Relaxed structures: CsAgAu2Se2

The Ag and Au atoms of CsAgAu2Se2 were arranged in different patterns on the sites that they share. All patterns used one cell of 12 atoms with 6 of these sites, and the atoms and the lattice relaxed.

CsAgAu2Se2 (C2/m), C2/m order with 67% unlike pairs, relaxed in r2SCAN (VASP):
{"group": "C2/m", "cell": {"a": 10.18, "b": 6.515, "c": 5.861, "beta": 95.16}, "sites": [["Ag", "2d", 0, 0.5, 0.5], ["Au", "4f", 0.25, 0.25, 0.5], ["Cs", "2a", 0, 0, 0], ["Se", "4i", 0.1691, 0.5, 0.2088]]}

CsAgAu2Se2 (C2/m), C2/m order with 67% unlike pairs, relaxed in PBEsol (VASP):
{"group": "C2/m", "cell": {"a": 10.041, "b": 6.244, "c": 5.881, "beta": 94.2}, "sites": [["Ag", "2d", 0, 0.5, 0.5], ["Au", "4f", 0.25, 0.25, 0.5], ["Cs", "2a", 0, 0, 0], ["Se", "4i", 0.167, 0.5, 0.203]]}

CsAgAu2Se2 (C2/m), C2/m order with 67% unlike pairs, relaxed in HSE06 (VASP):
{"group": "C2/m", "cell": {"a": 10.327, "b": 6.536, "c": 6.229, "beta": 94.41}, "sites": [["Ag", "2d", 0, 0.5, 0.5], ["Au", "4f", 0.25, 0.25, 0.5], ["Cs", "2a", 0, 0, 0], ["Se", "4i", 0.1707, 0.5, 0.2296]]}

CsAgAu2Se2 (C2/c), relaxed in PBEsol (VASP):
{"group": "C2/c", "cell": {"a": 15.563, "b": 5.916, "c": 10.541, "beta": 130.93}, "sites": [["Ag", "4a", 0, 0, 0], ["Au", "4b", 0, 0.5, 0], ["Au", "4e", 0, 0.242, 0.75], ["Cs", "4d", 0.25, 0.25, 0.5], ["Se", "8f", 0.149, 0.2565, 0.7324]]}

CsAgAu2Se2 (C2/c), relaxed in HSE06 (VASP):
{"group": "C2/c", "cell": {"a": 16.38, "b": 6.077, "c": 11.011, "beta": 130.31}, "sites": [["Ag", "4b", 0, 0.5, 0], ["Au", "4a", 0, 0, 0], ["Au", "4e", 0, 0.2551, 0.75], ["Cs", "4d", 0.25, 0.25, 0.5], ["Se", "8f", 0.1357, 0.2411, 0.7208]]}

CsAgAu2Se2 (P-1), relaxed in r2SCAN (VASP):
{"group": "P-1", "cell": {"a": 5.848, "b": 6.046, "c": 6.047, "alpha": 65.21, "beta": 85.69, "gamma": 85.69}, "sites": [["Ag", "1h", 0.5, 0.5, 0.5], ["Au", "1e", 0.5, 0.5, 0], ["Au", "1f", 0.5, 0, 0.5], ["Cs", "1a", 0, 0, 0], ["Se", "2i", 0.2083, 0.3309, 0.3308]]}

CsAgAu2Se2 (P-1), relaxed in PBEsol (VASP):
{"group": "P-1", "cell": {"a": 5.893, "b": 5.909, "c": 5.91, "alpha": 63.68, "beta": 86.46, "gamma": 86.47}, "sites": [["Ag", "1h", 0.5, 0.5, 0.5], ["Au", "1e", 0.5, 0.5, 0], ["Au", "1f", 0.5, 0, 0.5], ["Cs", "1a", 0, 0, 0], ["Se", "2i", 0.2033, 0.333, 0.333]]}

CsAgAu2Se2 (C2/m), C2/m order with 33% unlike pairs, relaxed in r2SCAN (VASP):
{"group": "C2/m", "cell": {"a": 15.679, "b": 6.104, "c": 10.948, "beta": 132.74}, "sites": [["Ag", "4f", 0.25, 0.25, 0.5], ["Au", "4e", 0.25, 0.25, 0], ["Au", "4i", 0.2472, 0.5, 0.259], ["Cs", "2a", 0, 0, 0], ["Cs", "2d", 0, 0.5, 0.5], ["Se", "4i", 0.0953, 0.5, 0.2679], ["Se", "4i", 0.1102, 0, 0.7685]]}

CsAgAu2Se2 (C2/m), C2/m order with 33% unlike pairs, relaxed in PBEsol (VASP):
{"group": "C2/m", "cell": {"a": 15.566, "b": 5.96, "c": 10.509, "beta": 131.2}, "sites": [["Ag", "4f", 0.25, 0.25, 0.5], ["Au", "4e", 0.25, 0.25, 0], ["Au", "4i", 0.249, 0.5, 0.2551], ["Cs", "2a", 0, 0, 0], ["Cs", "2d", 0, 0.5, 0.5], ["Se", "4i", 0.0973, 0.5, 0.2668], ["Se", "4i", 0.1045, 0, 0.7682]]}

CsAgAu2Se2 (C2/m), C2/m order with 33% unlike pairs, relaxed in HSE06 (VASP):
{"group": "C2/m", "cell": {"a": 16.405, "b": 6.149, "c": 10.993, "beta": 130.83}, "sites": [["Ag", "4f", 0.25, 0.25, 0.5], ["Au", "4e", 0.25, 0.25, 0], ["Au", "4i", 0.2453, 0.5, 0.255], ["Cs", "2a", 0, 0, 0], ["Cs", "2d", 0, 0.5, 0.5], ["Se", "4i", 0.1075, 0.5, 0.2792], ["Se", "4i", 0.1218, 0, 0.7795]]}
